Relaxed structures: Pm-3m LaCd(110) on I-42m Cu2CdGeSe4(001)

3 cells of LaCd(110) on 2 of Cu2CdGeSe4(001), with [1-10] along [100]; the film is strained by +4.2% and −1.8% in the plane and −0.3% along its normal. The learned potential PET-MAD placed the film on the substrate, for up to three pairs of terminations. DFT then relaxed up to 6 Å on each side of the interface, with the rest of the substrate held and the rest of the film rigid, and the same atoms of each slab alone.

The interface (23 Cd, 16 Cu, 8 Ge, 15 La and 32 Se atoms), relaxed in r2SCAN+rVV10:
94
Lattice="5.754 0 0 0 11.5081 0 0 0 46.08" pbc="T T F"
Cu 2.879 0.012 6.508
Cu 2.879 5.766 6.508
Se 4.601 1.435 6.563
Se 1.166 4.33 6.561
Se 4.601 7.189 6.563
Se 1.166 10.084 6.561
Cd 2.874 2.876 8.015
Cd 2.874 8.63 8.015
Ge 5.753 5.752 8.089
Ge 5.753 11.506 8.089
Se 1.338 1.329 9.577
Se 4.413 4.424 9.577
Se 1.338 7.083 9.577
Se 4.413 10.178 9.577
Cu 2.877 0 10.826
Cu 0 2.877 10.826
Cu 2.877 5.754 10.826
Cu 0 8.631 10.826
Se 4.204 1.55 12.09
Se 1.55 4.204 12.09
Se 4.204 7.304 12.09
Se 1.55 9.958 12.09
Cd 0 0 13.586
Ge 2.877 2.877 13.586
Cd 0 5.754 13.586
Ge 2.877 8.631 13.586
Se 1.55 1.55 15.082
Se 4.204 4.204 15.082
Se 1.55 7.304 15.082
Se 4.204 9.958 15.082
Cu 2.877 0 16.345
Cu 0 2.877 16.345
Cu 2.877 5.754 16.345
Cu 0 8.631 16.345
Se 4.427 1.327 17.608
Se 1.327 4.427 17.608
Se 4.427 7.081 17.608
Se 1.327 10.181 17.608
Ge 0 0 19.104
Cd 2.877 2.877 19.104
Ge 0 5.754 19.104
Cd 2.877 8.631 19.104
Se 1.327 1.327 20.6
Se 4.427 4.427 20.6
Se 1.327 7.081 20.6
Se 4.427 10.181 20.6
Cu 2.83 5.735 21.838
Cu 2.918 0.034 21.883
Cu 0.001 2.893 21.86
Cu 0.076 8.692 21.92
Se 1.528 4.2 23.136
Se 4.217 7.249 23.06
Se 4.313 1.524 23.182
Se 1.724 9.945 23.203
Cd 4.854 4.872 24.142
Cd 0.83 0.702 24.387
Ge 2.719 2.702 24.712
Ge 3.203 8.639 24.732
Se 1.198 7.272 25.515
Cu 3.769 3.946 26.413
Cu 5.129 8.716 26.417
Se 0.078 2.752 26.645
Se 0.609 10.777 26.782
La 0.897 5.294 27.612
La 2.372 8.69 27.881
Se 3.738 5.711 28.079
La 1.682 1.259 28.572
Cd 4.545 2.826 29.015
Cd 4.66 10.914 29.014
Cd 5.28 7.983 29.177
La 3.807 5.273 31.102
Cd 0.899 3.355 31.257
Cd 0.955 7.031 31.385
Cd 0.827 10.959 31.352
La 3.803 1.322 31.6
La 3.614 9.132 31.62
La 1.558 1.37 34.117
Cd 4.435 3.288 34.117
La 1.558 5.206 34.117
Cd 4.435 7.124 34.117
La 1.558 9.042 34.117
Cd 4.435 10.96 34.117
La 4.433 1.37 36.817
La 4.433 5.206 36.817
La 4.433 9.042 36.817
Cd 1.553 3.29 36.898
Cd 1.553 7.126 36.898
Cd 1.553 10.962 36.898
La 1.562 1.369 39.543
Cd 4.438 3.287 39.503
La 1.562 5.205 39.543
Cd 4.438 7.123 39.503
La 1.562 9.041 39.543
Cd 4.438 10.959 39.503

The strained slab of Pm-3m LaCd(110) alone (15 Cd and 15 La atoms), relaxed in r2SCAN+rVV10:
30
Lattice="5.754 0 0 0 11.5081 0 0 0 24" pbc="T T F"
La 1.648 1.363 6.642
Cd 4.526 3.282 6.572
La 1.648 5.2 6.642
Cd 4.526 7.119 6.572
La 1.647 9.036 6.641
Cd 4.525 10.955 6.572
La 4.515 1.365 9.265
Cd 1.637 3.282 9.263
La 4.515 5.201 9.264
Cd 1.636 7.119 9.263
La 4.515 9.037 9.264
Cd 1.637 10.954 9.263
La 1.635 1.365 12.009
Cd 4.512 3.283 12.009
La 1.635 5.201 12.009
Cd 4.512 7.119 12.009
La 1.635 9.037 12.009
Cd 4.512 10.955 12.009
La 4.511 1.364 14.709
La 4.511 5.2 14.709
La 4.511 9.036 14.709
Cd 1.631 3.284 14.79
Cd 1.631 7.12 14.79
Cd 1.631 10.956 14.79
La 1.639 1.363 17.435
Cd 4.516 3.281 17.395
La 1.639 5.199 17.435
Cd 4.516 7.117 17.395
La 1.639 9.035 17.435
Cd 4.516 10.953 17.395
